Relaxed point defects in BaZn3S4 (P3121)

Each is one defect in a periodic cell, named by the atoms that it adds and removes. Nearby atoms may have rearranged, and its site needn't be the most stable one. Unless it was free, the lattice is the bulk crystal's, which may come from another functional.

S in place of one Ba atom (Ba8S37Zn27, charge +2), loosely relaxed in r2SCAN+rVV10:
72
Lattice="9.5023 5.4862 0 0 10.9723 0 0 0 15.4306" pbc="T T T"
Ba 1.653 2.896 0.018
Ba 4.88 8.481 0.014
S 1.697 8.388 0.76
S 8.009 8.441 0.809
S 4.809 2.941 0.897
Zn 5.69 5.065 1.325
Zn 8.864 10.552 1.277
Zn 2.504 10.469 1.427
Zn 5.501 12.27 2.326
S 1.414 4.835 2.518
S 7.718 4.854 2.52
Zn 2.323 7.001 2.543
Zn 8.618 6.987 2.525
S 7.769 12.172 2.522
S 4.595 6.615 2.626
S 4.532 10.287 2.603
S 1.355 1.034 2.684
Zn 2.15 2.962 3.535
Zn 8.714 14.099 3.612
Zn 5.411 8.568 3.813
S 1.373 8.248 4.228
S 7.735 8.193 4.335
S 4.323 2.509 4.439
Ba 9.171 11.025 5.044
Ba 6.021 5.393 5.127
S 3.32 12.173 5.651
S 4.515 8.085 5.909
S 7.788 13.793 5.852
S 1.526 2.599 6.016
Zn 2.266 8.06 6.326
Zn 8.503 7.82 6.478
S 4.509 11.78 7.282
Zn 6.161 13.561 7.397
S 1.409 6.129 7.637
Zn 5.525 9.108 7.598
S 7.703 9.803 7.604
Zn 8.767 14.983 7.605
S 1.502 9.839 7.658
Zn 2.316 4.029 7.802
S 4.63 4.3 7.771
S 7.781 6.102 7.785
Zn 8.891 11.371 8.874
Zn 5.705 5.918 8.998
Zn 2.289 11.358 9.114
S 7.811 13.434 9.275
S 1.689 2.567 9.507
S 4.887 8.035 9.5
Ba 1.789 7.885 10.22
Ba 8.052 7.983 10.321
Ba 4.748 13.486 10.455
S 0.071 5.3 11.054
S 6.448 5.268 11.115
S 3.308 10.764 11.097
Zn 7.787 14.435 11.639
Zn 1.471 3.541 11.74
Zn 4.708 8.984 11.693
S 0.32 9.099 12.722
S 0.276 1.787 12.802
S 3.476 7.295 12.781
S 6.588 12.779 12.847
Zn 4.931 5.506 12.879
S 6.653 9.164 12.891
Zn 1.738 10.951 12.865
Zn 8.077 10.988 12.859
S 3.438 3.715 12.97
Zn 1.532 7.46 14.024
Zn 7.842 7.479 14.082
Zn 4.64 12.942 14.134
S 0.138 5.672 14.564
S 6.445 5.689 14.619
S 3.243 11.157 14.641
Ba 8.1 14.024 15.366
